Relaxed point defects in CdCuAlTe3 (I-42d)

Each is one defect in a periodic cell, named by the atoms that it adds and removes. Nearby atoms may have rearranged, and its site needn't be the most stable one. Unless it was free, the lattice is the bulk crystal's, which may come from another functional.

Al in place of one Cd atom (Al37Cd35Cu36Te108, charge +1), relaxed in r2SCAN+rVV10:
216
Lattice="18.4494 0 0 0 18.4494 0 9.2247 9.2247 18.637" pbc="T T T"
Al 0 0.001 -0.001
Cd 12.269 0.007 0.001
Cd 3.101 3.086 0.038
Cd 9.228 3.08 0.002
Cd 12.306 6.142 0.002
Cd 0.004 6.174 -0.002
Cd 3.082 9.22 0
Cd 9.226 9.223 0.003
Cd 15.374 9.224 0
Cd 6.139 12.312 0.002
Cd 9.226 15.364 0.003
Cd 15.349 15.362 0.04
Cd 6.178 18.445 0.001
Te 17 1.479 1.647
Te 1.452 16.971 1.646
Te 4.666 1.554 1.772
Te 10.785 1.561 1.777
Te 1.508 4.608 1.759
Te 7.662 4.601 1.762
Te 13.827 4.578 1.765
Te 4.641 7.702 1.77
Te 10.8 7.701 1.768
Te 16.941 7.709 1.77
Te 1.514 10.741 1.764
Te 13.814 10.747 1.764
Te 7.652 10.752 1.762
Te 10.792 13.848 1.768
Te 16.942 13.842 1.761
Te 4.625 13.875 1.77
Te 7.669 16.891 1.771
Te 13.785 16.898 1.771
Cu 18.457 3.04 3.155
Cu 6.166 3.088 3.218
Cu 12.306 3.075 3.209
Al 15.382 6.147 3.194
Al 3.078 6.156 3.204
Al 9.228 6.152 3.198
Cu 6.15 9.229 3.208
Cu 12.307 9.226 3.209
Cu 18.454 9.227 3.208
Al 3.068 12.303 3.194
Al 9.221 12.297 3.198
Al 15.372 12.293 3.204
Cu 6.151 15.382 3.21
Cu 12.286 15.365 3.22
Cu 18.443 15.413 3.152
Al 15.388 18.407 3.187
Al 3.063 18.493 3.188
Al 9.224 18.451 3.205
Te 16.977 4.573 4.618
Te 19.923 13.877 4.617
Te 4.632 16.916 4.625
Te 13.82 19.984 4.625
Te 4.668 4.614 4.657
Te 10.82 4.609 4.656
Te 7.635 7.691 4.657
Te 13.792 7.684 4.654
Te 19.933 7.689 4.658
Te 4.662 10.767 4.652
Te 10.818 10.76 4.655
Te 16.969 10.76 4.654
Te 7.632 13.842 4.658
Te 13.785 13.837 4.66
Te 10.816 16.913 4.662
Te 16.981 16.908 4.657
Te 7.635 19.989 4.663
Te 19.921 19.994 4.659
Al 3.08 3.086 6.128
Al 9.233 3.073 6.127
Al 15.387 3.071 6.122
Cu 12.306 6.149 6.101
Cu 18.446 6.128 6.078
Cu 6.154 6.154 6.104
Al 3.071 9.231 6.122
Al 9.227 9.225 6.12
Al 15.383 9.219 6.122
Cu 6.148 12.302 6.101
Cu 12.3 12.297 6.105
Cu 18.456 12.32 6.078
Al 3.065 15.378 6.121
Al 9.22 15.378 6.126
Al 15.375 15.366 6.127
Cu 6.132 18.446 6.088
Cu 12.32 18.455 6.087
Cu 18.452 18.45 6.111
Te 7.661 4.629 7.549
Te 13.815 4.626 7.544
Te 4.638 7.671 7.545
Te 10.794 7.667 7.545
Te 16.951 7.653 7.54
Te 7.656 10.781 7.545
Te 13.812 10.775 7.547
Te 19.948 10.792 7.539
Te 4.634 13.821 7.543
Te 10.788 13.817 7.548
Te 16.944 13.814 7.549
Te 7.645 16.936 7.546
Te 13.813 16.929 7.547
Te 4.637 19.968 7.548
Te 10.806 19.962 7.546
Te 19.955 4.631 7.551
Te 19.956 16.931 7.555
Te 16.942 19.964 7.555
Cd 15.378 6.15 9.318
Cd 9.228 6.153 9.314
Cd 21.524 6.155 9.321
Cd 6.146 9.228 9.312
Cd 12.299 9.221 9.313
Cd 18.449 9.224 9.316
Cd 9.217 12.3 9.315
Cd 15.371 12.297 9.321
Cd 21.517 12.301 9.318
Cd 6.142 15.375 9.319
Cd 12.298 15.37 9.317
Cd 18.444 15.373 9.323
Cd 15.373 18.446 9.326
Cd 9.224 18.45 9.322
Cd 21.521 18.456 9.325
Cd 6.148 21.53 9.319
Cd 12.303 21.526 9.321
Cd 18.45 21.524 9.323
Te 7.707 7.722 11.082
Te 13.855 7.719 11.088
Te 20.019 7.728 11.096
Te 10.741 10.732 11.082
Te 16.881 10.724 11.093
Te 23.041 10.731 11.086
Te 7.703 13.864 11.092
Te 13.849 13.862 11.095
Te 20 13.864 11.091
Te 10.737 16.867 11.094
Te 16.892 16.882 11.092
Te 23.043 16.889 11.09
Te 7.712 20.034 11.095
Te 13.852 20.014 11.091
Te 20.004 20.019 11.094
Te 10.742 23.039 11.09
Te 16.896 23.036 11.089
Te 23.047 23.042 11.094
Cu 9.224 9.227 12.527
Al 12.295 12.288 12.516
Al 18.444 12.292 12.514
Al 24.59 12.3 12.511
Cu 15.371 15.373 12.536
Cu 21.52 15.378 12.532
Al 12.297 18.441 12.514
Al 18.45 18.447 12.518
Al 24.604 18.456 12.513
Cu 15.376 21.523 12.533
Cu 21.525 21.529 12.536
Al 12.309 24.596 12.512
Al 18.457 24.603 12.513
Al 24.605 24.611 12.516
Cu 15.355 9.23 12.554
Cu 21.545 9.221 12.558
Cu 9.227 15.356 12.554
Cu 9.22 21.547 12.554
Te 16.913 7.741 13.977
Te 10.767 7.755 13.978
Te 23.101 7.75 14.017
Te 7.682 10.695 13.981
Te 13.803 10.7 14.015
Te 19.985 10.706 13.983
Te 10.758 13.853 14.012
Te 16.908 13.886 13.98
Te 23.06 13.891 13.976
Te 7.686 16.859 13.979
Te 13.833 16.854 13.984
Te 19.986 16.858 13.984
Te 10.762 20.039 13.974
Te 16.913 20.039 13.979
Te 23.066 20.044 13.979
Te 7.69 23.045 14.015
Te 13.839 23.007 13.981
Te 19.991 23.011 13.985
Cu 18.447 9.222 15.427
Al 15.374 12.295 15.442
Al 21.517 12.305 15.433
Cu 12.293 15.369 15.429
Cu 18.445 15.371 15.428
Cu 24.587 15.385 15.419
Al 9.226 18.45 15.434
Al 15.377 18.447 15.441
Al 21.525 18.453 15.441
Cu 12.308 21.511 15.419
Cu 18.45 21.523 15.428
Cu 24.603 21.526 15.429
Al 15.385 24.595 15.434
Al 21.528 24.605 15.443
Cu 12.27 9.217 15.478
Cu 24.63 9.233 15.483
Al 9.184 12.285 15.453
Al 9.267 24.615 15.452
Te 16.935 10.737 16.869
Te 23.066 10.734 16.878
Te 13.801 13.847 16.87
Te 19.971 13.865 16.87
Te 26.121 13.887 16.866
Te 10.783 16.889 16.864
Te 16.926 16.877 16.873
Te 23.077 16.884 16.873
Te 13.821 20.013 16.873
Te 19.975 20.02 16.874
Te 26.117 20.009 16.865
Te 10.779 23.013 16.866
Te 16.928 23.031 16.871
Te 23.099 23.05 16.871
Te 13.836 26.166 16.877
Te 19.964 26.159 16.869
Te 10.708 10.671 16.988
Te 26.193 26.227 16.99
Cd 24.588 12.325 18.601
Cd 15.362 15.37 18.634
Cd 21.535 21.53 18.635
Cd 27.669 21.501 18.634
Cd 12.315 24.574 18.602

Cd in place of one Cu atom (Al36Cd37Cu35Te108, charge +1), relaxed in r2SCAN+rVV10:
216
Lattice="18.4494 0 0 0 18.4494 0 9.2247 9.2247 18.637" pbc="T T T"
Cd 9.226 3.077 0
Cd 9.226 9.222 -0.001
Cd 9.227 15.367 0
Te 1.513 4.618 1.75
Te 4.67 1.563 1.753
Te 10.788 1.558 1.771
Te 16.939 1.552 1.764
Te 7.665 4.601 1.763
Te 13.805 4.599 1.768
Te 4.649 7.709 1.768
Te 10.791 7.706 1.768
Te 16.939 7.712 1.77
Te 1.513 10.738 1.765
Te 7.661 10.744 1.763
Te 13.805 10.742 1.763
Te 10.789 13.848 1.766
Te 16.937 13.83 1.752
Te 4.647 13.851 1.772
Te 1.515 16.895 1.761
Te 7.666 16.891 1.768
Te 13.785 16.891 1.752
Cu 6.166 3.083 3.212
Cu 12.294 3.083 3.209
Cu 18.416 3.125 3.168
Al 3.078 6.163 3.194
Al 9.226 6.154 3.194
Al 15.364 6.165 3.187
Cu 6.159 9.227 3.209
Cu 12.299 9.227 3.207
Cu 18.453 9.227 3.211
Al 3.087 12.283 3.186
Al 9.225 12.294 3.194
Al 15.372 12.285 3.193
Cu 18.489 15.322 3.168
Cu 6.162 15.369 3.209
Cu 12.288 15.372 3.209
Al 3.132 18.421 3.15
Al 9.226 18.449 3.196
Al 15.323 18.476 3.154
Te 13.759 13.814 4.65
Te 16.857 16.793 4.556
Te 20.045 20.099 4.556
Te 4.692 4.634 4.652
Te 10.814 4.616 4.658
Te 16.96 4.627 4.659
Te 7.64 7.692 4.656
Te 13.78 7.693 4.659
Te 19.936 7.691 4.66
Te 4.672 10.755 4.658
Te 10.813 10.756 4.654
Te 16.966 10.758 4.658
Te 7.64 13.833 4.659
Te 19.943 13.819 4.661
Te 4.688 16.911 4.663
Te 10.813 16.908 4.659
Te 7.641 19.99 4.659
Te 13.767 19.988 4.664
Al 9.228 3.079 6.124
Al 15.316 3.138 6.091
Cu 6.166 6.163 6.111
Cu 12.283 6.166 6.098
Cu 18.45 6.162 6.104
Al 3.081 9.224 6.124
Al 9.227 9.225 6.121
Al 15.373 9.224 6.124
Cu 6.169 12.282 6.098
Cu 12.286 12.285 6.11
Cu 18.454 12.284 6.104
Al 3.138 15.31 6.089
Al 9.225 15.37 6.123
Cu 12.286 18.448 6.106
Cu 6.168 18.452 6.106
Al 3.134 3.13 6.153
Al 15.317 15.314 6.153
Cd 18.45 18.446 6.18
Te 19.964 4.646 7.546
Te 16.935 13.797 7.544
Te 13.793 16.923 7.547
Te 4.658 19.971 7.547
Te 7.66 4.631 7.553
Te 13.776 4.659 7.558
Te 4.646 7.669 7.553
Te 10.784 7.674 7.554
Te 16.941 7.67 7.553
Te 7.665 10.773 7.554
Te 13.806 10.778 7.552
Te 19.96 10.775 7.553
Te 4.675 13.788 7.557
Te 10.79 13.816 7.552
Te 7.663 16.929 7.553
Te 10.787 19.966 7.553
Te 20.108 16.782 7.71
Te 16.793 20.111 7.71
Cd 9.223 6.155 9.325
Cd 15.37 6.164 9.322
Cd 21.535 6.167 9.333
Cd 6.155 9.225 9.324
Cd 12.292 9.224 9.324
Cd 18.448 9.224 9.323
Cd 9.223 12.295 9.324
Cd 15.362 12.282 9.334
Cd 21.529 12.285 9.32
Cd 6.164 15.373 9.321
Cd 12.283 15.365 9.331
Cd 9.223 18.45 9.324
Cd 6.164 21.535 9.332
Cd 12.284 21.525 9.321
Cd 18.384 15.296 9.384
Cd 15.294 18.386 9.392
Cd 21.604 18.509 9.392
Cd 18.51 21.603 9.387
Te 7.704 7.716 11.094
Te 13.85 7.719 11.092
Te 20.002 7.72 11.093
Te 10.742 10.734 11.092
Te 16.895 10.729 11.093
Te 23.047 10.729 11.092
Te 20.016 13.842 11.104
Te 7.708 13.862 11.093
Te 13.855 13.868 11.089
Te 10.74 16.887 11.091
Te 16.894 16.883 11.109
Te 23.068 16.871 11.11
Te 7.708 20.014 11.092
Te 13.831 20.027 11.108
Te 20.005 20.016 11.108
Te 10.74 23.037 11.091
Te 23.041 23.033 11.089
Te 16.881 23.057 11.108
Cu 9.223 9.226 12.538
Cu 15.369 9.226 12.537
Cu 21.526 9.224 12.537
Al 12.299 12.297 12.52
Al 18.45 12.284 12.532
Al 24.602 12.296 12.52
Cu 9.225 15.374 12.535
Cu 15.367 15.368 12.546
Cu 21.525 15.371 12.541
Al 12.286 18.447 12.534
Al 18.452 18.449 12.544
Al 24.615 18.449 12.534
Cu 9.222 21.528 12.536
Cu 15.37 21.528 12.541
Cu 21.529 21.532 12.548
Al 12.299 24.598 12.52
Al 18.451 24.612 12.535
Al 24.601 24.598 12.521
Te 10.761 7.74 13.98
Te 16.906 7.749 13.986
Te 23.063 7.739 13.98
Te 7.687 10.706 13.985
Te 13.835 10.706 13.984
Te 19.991 10.699 13.989
Te 10.762 13.889 13.978
Te 16.913 13.885 13.98
Te 23.064 13.887 13.98
Te 7.694 16.852 13.988
Te 13.833 16.856 13.985
Te 19.99 16.853 13.986
Te 10.754 20.044 13.985
Te 16.907 20.043 13.982
Te 23.065 20.038 13.981
Te 7.687 23.007 13.984
Te 13.834 23.008 13.986
Te 19.985 23.01 13.986
Cu 12.297 9.22 15.429
Cu 18.448 9.222 15.431
Cu 24.596 9.223 15.429
Al 9.225 12.3 15.44
Al 15.373 12.297 15.443
Al 21.526 12.298 15.443
Cu 12.295 15.369 15.429
Cu 18.447 15.369 15.429
Cu 24.597 15.371 15.429
Al 9.226 18.449 15.445
Al 15.372 18.447 15.446
Al 21.529 18.449 15.446
Cu 12.297 21.521 15.43
Cu 18.447 21.523 15.43
Cu 24.599 21.524 15.429
Al 9.227 24.598 15.441
Al 15.375 24.599 15.444
Al 21.528 24.6 15.444
Te 10.783 10.735 16.87
Te 16.936 10.738 16.867
Te 23.082 10.732 16.873
Te 13.821 13.866 16.87
Te 19.97 13.863 16.869
Te 26.118 13.864 16.87
Te 10.784 16.885 16.869
Te 16.932 16.883 16.868
Te 23.08 16.879 16.871
Te 13.818 20.015 16.871
Te 19.968 20.012 16.868
Te 26.114 20.01 16.867
Te 10.78 23.032 16.87
Te 16.929 23.032 16.87
Te 23.079 23.03 16.871
Te 13.817 26.163 16.873
Te 19.963 26.159 16.868
Te 26.115 26.161 16.869
Cd 9.224 9.224 18.62
Cd 21.502 9.236 18.623
Cd 12.302 12.302 18.633
Cd 24.589 12.312 18.633
Cd 15.376 15.377 18.633
Cd 21.517 15.378 18.634
Cd 27.66 15.394 18.624
Cd 12.306 18.444 18.635
Cd 24.596 18.449 18.634
Cd 9.235 21.504 18.623
Cd 15.378 21.521 18.634
Cd 21.52 21.522 18.632
Cd 12.312 24.581 18.633
Cd 24.599 24.595 18.634
Cd 15.395 27.663 18.623

Cu in place of one Cd atom (Al36Cd35Cu37Te108, charge -1), relaxed in r2SCAN+rVV10:
216
Lattice="18.4494 0 0 0 18.4494 0 9.2247 9.2247 18.637" pbc="T T T"
Cu 0.001 0.002 -0.002
Cd 6.131 0.001 0
Cd 12.317 -0.001 0
Cd 15.441 3.017 0.043
Cd 9.226 3.071 0.003
Cd 0.001 6.133 0.002
Cd 12.314 6.137 0.007
Cd 3.075 9.224 0.003
Cd 9.227 9.224 0.003
Cd 15.379 9.223 0.002
Cd 0 12.318 0.001
Cd 6.135 12.315 0.007
Cd 3.01 15.433 0.045
Cd 9.227 15.376 0.002
Te 17.06 1.427 1.633
Te 1.389 17.024 1.633
Te 4.63 1.554 1.768
Te 10.796 1.553 1.768
Te 1.505 4.581 1.769
Te 7.655 4.592 1.765
Te 13.826 4.579 1.755
Te 4.64 7.699 1.768
Te 10.798 7.699 1.767
Te 16.944 7.7 1.77
Te 1.508 10.748 1.764
Te 7.654 10.75 1.762
Te 13.813 10.752 1.762
Te 4.623 13.87 1.761
Te 10.795 13.856 1.769
Te 16.945 13.872 1.768
Te 7.655 16.894 1.763
Te 13.817 16.891 1.766
Cu 18.491 15.432 3.15
Al 3.017 18.416 3.131
Al 15.433 18.479 3.127
Cu 18.41 3.017 3.151
Cu 6.143 3.069 3.208
Cu 12.311 3.073 3.21
Al 3.063 6.136 3.185
Al 9.224 6.145 3.192
Al 15.376 6.137 3.191
Cu 6.148 9.225 3.209
Cu 12.307 9.227 3.208
Cu 18.453 9.226 3.21
Al 3.071 12.311 3.193
Al 9.224 12.303 3.192
Al 15.387 12.314 3.182
Cu 6.142 15.378 3.21
Cu 12.307 15.38 3.212
Al 9.223 18.449 3.19
Te 16.975 4.587 4.629
Te 19.925 13.863 4.632
Te 4.642 16.921 4.635
Te 16.97 16.91 4.64
Te 13.813 19.977 4.634
Te 19.931 19.987 4.643
Te 4.662 4.611 4.654
Te 10.819 4.611 4.654
Te 7.636 7.686 4.658
Te 13.791 7.684 4.657
Te 19.934 7.681 4.658
Te 4.663 10.766 4.654
Te 10.817 10.764 4.653
Te 16.971 10.769 4.653
Te 7.634 13.84 4.657
Te 13.792 13.837 4.657
Te 10.817 16.917 4.655
Te 7.634 19.984 4.658
Al 3.065 3.061 6.105
Al 9.227 3.072 6.119
Al 15.381 3.068 6.107
Cu 6.148 6.146 6.101
Cu 12.304 6.147 6.104
Cu 18.443 6.133 6.09
Al 3.073 9.224 6.117
Al 9.226 9.226 6.12
Al 15.381 9.228 6.116
Cu 6.148 12.302 6.103
Cu 12.305 12.302 6.101
Cu 18.458 12.315 6.091
Al 3.07 15.38 6.108
Al 9.227 15.379 6.118
Al 15.386 15.389 6.106
Cu 6.137 18.445 6.092
Cu 18.449 18.448 6.088
Cu 12.316 18.455 6.09
Te 13.817 4.625 7.548
Te 19.96 4.626 7.548
Te 4.636 7.666 7.549
Te 10.79 7.666 7.549
Te 16.941 7.66 7.546
Te 7.66 10.782 7.549
Te 19.958 10.787 7.547
Te 4.632 13.821 7.547
Te 10.79 13.819 7.548
Te 16.94 13.823 7.547
Te 7.654 16.934 7.546
Te 13.815 16.934 7.549
Te 19.957 16.935 7.548
Te 10.797 19.964 7.546
Te 16.941 19.962 7.548
Te 7.66 4.629 7.551
Te 13.813 10.782 7.551
Te 4.634 19.965 7.55
Cd 21.52 6.144 9.32
Cd 9.22 6.152 9.322
Cd 15.366 6.154 9.323
Cd 6.152 9.22 9.32
Cd 12.298 9.229 9.32
Cd 18.45 9.224 9.32
Cd 9.228 12.299 9.32
Cd 15.377 12.307 9.319
Cd 21.53 12.295 9.324
Cd 6.153 15.368 9.32
Cd 12.306 15.377 9.317
Cd 18.453 15.376 9.318
Cd 9.224 18.45 9.321
Cd 21.521 18.446 9.32
Cd 15.374 18.454 9.321
Cd 6.143 21.522 9.319
Cd 12.296 21.53 9.321
Cd 18.445 21.523 9.317
Te 7.709 7.722 11.09
Te 13.847 7.721 11.092
Te 20.011 7.721 11.095
Te 10.741 10.732 11.09
Te 16.889 10.733 11.092
Te 23.052 10.731 11.093
Te 7.708 13.864 11.088
Te 13.85 13.864 11.091
Te 20.004 13.866 11.088
Te 10.743 16.875 11.093
Te 16.894 16.883 11.09
Te 23.047 16.882 11.089
Te 7.707 20.026 11.092
Te 13.851 20.019 11.09
Te 20.004 20.02 11.09
Te 10.743 23.039 11.089
Te 16.894 23.037 11.088
Te 23.049 23.041 11.094
Cu 9.226 9.227 12.548
Cu 15.358 9.235 12.547
Al 12.295 12.297 12.53
Al 18.453 12.295 12.521
Al 24.618 12.288 12.533
Cu 9.23 15.362 12.548
Cu 15.371 15.374 12.537
Cu 21.527 15.372 12.539
Al 12.296 18.45 12.521
Al 24.605 18.45 12.519
Al 18.45 18.451 12.519
Cu 9.219 21.542 12.547
Cu 15.37 21.532 12.537
Cu 21.526 21.529 12.536
Al 12.285 24.613 12.534
Al 18.447 24.605 12.522
Al 24.607 24.607 12.532
Cu 21.542 9.218 12.551
Te 10.764 7.748 13.998
Te 16.907 7.746 13.981
Te 23.092 7.75 14.009
Te 7.69 10.705 13.999
Te 13.811 10.702 14.006
Te 19.991 10.705 13.984
Te 10.756 13.866 14.003
Te 16.912 13.886 13.98
Te 23.068 13.884 13.98
Te 7.689 16.857 13.983
Te 13.832 16.856 13.985
Te 19.985 16.858 13.984
Te 10.761 20.044 13.981
Te 16.911 20.042 13.981
Te 23.068 20.043 13.981
Te 7.694 23.034 14.004
Te 13.833 23.015 13.984
Te 19.987 23.013 13.984
Cu 18.447 9.225 15.43
Al 15.363 12.299 15.446
Cu 12.296 15.365 15.432
Cu 18.449 15.369 15.432
Cu 24.605 15.367 15.431
Al 9.226 18.451 15.446
Al 15.371 18.451 15.445
Al 21.529 18.452 15.444
Cu 12.293 21.533 15.431
Cu 18.446 21.53 15.432
Cu 24.602 21.535 15.431
Al 21.537 24.604 15.445
Cu 24.661 9.189 15.491
Cu 12.243 9.269 15.49
Al 9.259 12.245 15.512
Al 21.54 12.29 15.454
Al 15.36 24.614 15.454
Al 9.193 24.659 15.509
Te 16.927 10.736 16.873
Te 23.095 10.732 16.871
Te 13.806 13.849 16.881
Te 19.974 13.86 16.876
Te 26.118 13.855 16.875
Te 10.781 16.884 16.873
Te 16.928 16.882 16.874
Te 23.082 16.883 16.871
Te 13.816 20.017 16.872
Te 19.972 20.02 16.874
Te 26.119 20.017 16.873
Te 10.783 23.048 16.873
Te 16.924 23.041 16.875
Te 23.096 23.054 16.88
Te 13.803 26.168 16.872
Te 19.971 26.165 16.872
Te 10.657 10.62 17.009
Te 26.247 26.282 17.008
Cd 12.246 12.238 18.603
Cd 15.362 15.363 18.632
Cd 21.537 21.539 18.631
Cd 24.657 24.664 18.597

One Cu vacancy (Al36Cd36Cu35Te108, charge -1), relaxed in r2SCAN+rVV10:
215
Lattice="18.4494 0 0 0 18.4494 0 9.2247 9.2247 18.637" pbc="T T T"
Cd 6.143 0.006 0.003
Cd 15.394 3.048 0.022
Cd 3.076 3.071 0.015
Cd 9.231 3.069 0
Cd 0.008 6.138 0.008
Cd 12.305 6.144 0.001
Cd 6.148 6.15 0
Cd 3.072 9.229 0.001
Cd 9.227 9.222 0.003
Cd 15.381 9.216 0.001
Cd 6.14 12.307 0.001
Cd 12.299 12.3 0
Cd 18.436 12.313 0.007
Cd 3.056 15.397 0.024
Cd 9.223 15.376 0.001
Cd 15.376 15.376 0.012
Cd 12.3 18.446 0
Cd 18.449 18.451 0.027
Te 16.941 1.543 1.798
Te 4.644 1.554 1.771
Te 10.791 1.554 1.768
Te 1.503 4.583 1.781
Te 7.666 4.597 1.761
Te 13.816 4.592 1.763
Te 4.638 7.705 1.764
Te 10.794 7.702 1.768
Te 16.942 7.698 1.77
Te 7.658 10.748 1.762
Te 13.817 10.746 1.76
Te 1.511 10.754 1.763
Te 4.637 13.857 1.768
Te 10.789 13.854 1.766
Te 16.947 13.87 1.783
Te 1.509 16.908 1.796
Te 7.66 16.896 1.764
Te 13.806 16.9 1.761
Cu 6.154 3.079 3.206
Cu 12.308 3.073 3.21
Al 3.076 6.143 3.196
Al 9.227 6.148 3.198
Al 15.384 6.136 3.209
Cu 6.151 9.227 3.206
Cu 12.307 9.228 3.205
Cu 18.454 9.227 3.204
Al 3.067 12.312 3.209
Al 9.224 12.301 3.196
Al 15.374 12.307 3.196
Cu 6.146 15.382 3.212
Cu 12.304 15.377 3.205
Al 9.224 18.449 3.199
Al 15.391 18.407 3.238
Al 3.056 18.493 3.241
Cu 18.486 3.039 3.258
Cu 18.416 15.416 3.259
Te 4.679 4.623 4.655
Te 10.818 4.611 4.655
Te 16.963 4.599 4.666
Te 7.636 7.691 4.657
Te 13.787 7.688 4.655
Te 19.935 7.688 4.656
Te 4.667 10.761 4.655
Te 10.816 10.759 4.654
Te 16.967 10.761 4.654
Te 7.635 13.839 4.656
Te 13.774 13.828 4.656
Te 19.937 13.85 4.666
Te 4.663 16.908 4.659
Te 10.817 16.911 4.656
Te 16.978 16.957 4.734
Te 19.916 19.942 4.736
Te 7.635 19.989 4.66
Te 13.788 19.992 4.659
Al 3.067 3.06 6.08
Al 9.227 3.074 6.122
Cu 18.456 6.139 6.104
Cu 6.155 6.156 6.106
Cu 12.299 6.153 6.101
Al 3.075 9.225 6.12
Al 9.227 9.225 6.12
Al 15.378 9.224 6.12
Cu 6.156 12.296 6.101
Cu 12.297 12.295 6.105
Cu 18.447 12.309 6.104
Al 9.226 15.376 6.121
Al 15.384 15.389 6.082
Cu 12.309 18.448 6.104
Cu 6.143 18.452 6.105
Al 3.064 15.396 6.167
Al 15.389 21.499 6.167
Te 19.902 16.984 7.443
Te 16.999 19.908 7.442
Te 10.789 7.668 7.549
Te 16.941 7.664 7.548
Te 19.957 10.781 7.548
Te 4.651 13.808 7.55
Te 16.936 13.828 7.548
Te 7.66 4.631 7.552
Te 13.8 4.636 7.551
Te 19.964 4.617 7.55
Te 4.64 7.669 7.552
Te 7.662 10.777 7.55
Te 13.808 10.777 7.551
Te 10.789 13.816 7.551
Te 7.657 16.929 7.551
Te 13.815 16.927 7.553
Te 4.634 19.972 7.551
Te 10.792 19.966 7.55
Cd 9.222 6.148 9.318
Cd 15.374 6.141 9.32
Cd 21.514 6.136 9.311
Cd 6.146 9.224 9.317
Cd 12.3 9.224 9.316
Cd 18.447 9.224 9.315
Cd 9.224 12.303 9.318
Cd 15.381 12.314 9.309
Cd 21.523 12.307 9.319
Cd 6.141 15.375 9.319
Cd 12.307 15.383 9.311
Cd 18.51 15.42 9.259
Cd 21.475 18.39 9.258
Cd 9.222 18.451 9.318
Cd 15.426 18.506 9.26
Cd 6.137 21.517 9.311
Cd 12.307 21.522 9.32
Cd 18.388 21.475 9.26
Te 7.702 7.715 11.087
Te 13.853 7.715 11.087
Te 20.005 7.716 11.085
Te 10.744 10.735 11.085
Te 16.89 10.736 11.084
Te 23.042 10.734 11.088
Te 7.703 13.867 11.088
Te 13.852 13.866 11.089
Te 19.996 13.874 11.077
Te 10.743 16.883 11.086
Te 16.899 16.882 11.054
Te 23.033 16.892 11.077
Te 7.702 20.018 11.087
Te 13.866 20.006 11.077
Te 20.002 20.013 11.052
Te 10.743 23.032 11.087
Te 16.903 23.025 11.076
Te 23.042 23.033 11.089
Cu 9.223 9.225 12.532
Cu 15.373 9.227 12.533
Cu 21.522 9.224 12.534
Al 12.302 12.299 12.515
Al 18.452 12.304 12.506
Al 24.601 12.297 12.516
Cu 9.223 15.377 12.535
Cu 15.385 15.387 12.518
Cu 21.521 15.376 12.527
Al 12.307 18.449 12.506
Al 18.451 18.448 12.481
Al 24.592 18.446 12.506
Cu 9.222 21.524 12.535
Cu 15.374 21.525 12.527
Cu 21.51 21.511 12.519
Al 12.299 24.598 12.516
Al 18.449 24.592 12.506
Al 24.597 24.595 12.515
Te 10.761 7.739 13.979
Te 16.913 7.736 13.973
Te 23.061 7.737 13.979
Te 7.687 10.707 13.984
Te 13.837 10.708 13.983
Te 19.984 10.711 13.978
Te 10.764 13.89 13.978
Te 16.912 13.893 13.971
Te 23.062 13.89 13.974
Te 7.682 16.86 13.979
Te 13.841 16.858 13.976
Te 19.981 16.861 13.971
Te 10.766 20.038 13.974
Te 16.918 20.036 13.966
Te 23.058 20.038 13.972
Te 7.685 23.007 13.984
Te 13.836 23.007 13.978
Te 19.985 23.003 13.976
Cu 12.297 9.224 15.432
Cu 18.446 9.222 15.425
Cu 24.597 9.219 15.432
Al 9.228 12.299 15.446
Al 15.378 12.304 15.439
Al 21.528 12.299 15.439
Cu 12.302 15.376 15.427
Cu 18.449 15.374 15.424
Cu 24.598 15.369 15.429
Al 9.226 18.45 15.438
Al 21.521 18.447 15.433
Al 15.381 18.452 15.432
Cu 12.295 21.525 15.43
Cu 18.445 21.519 15.424
Cu 24.592 21.517 15.426
Al 9.223 24.6 15.446
Al 15.373 24.6 15.44
Al 21.523 24.593 15.439
Te 10.778 10.732 16.878
Te 16.929 10.733 16.868
Te 23.08 10.735 16.872
Te 13.817 13.862 16.872
Te 19.971 13.864 16.867
Te 26.117 13.858 16.876
Te 10.778 16.882 16.871
Te 16.93 16.884 16.869
Te 23.077 16.884 16.867
Te 13.821 20.012 16.865
Te 19.969 20.012 16.869
Te 26.12 20.014 16.87
Te 10.781 23.038 16.877
Te 16.929 23.032 16.868
Te 23.081 23.035 16.872
Te 13.818 26.161 16.874
Te 19.969 26.162 16.866
Te 26.124 26.167 16.878
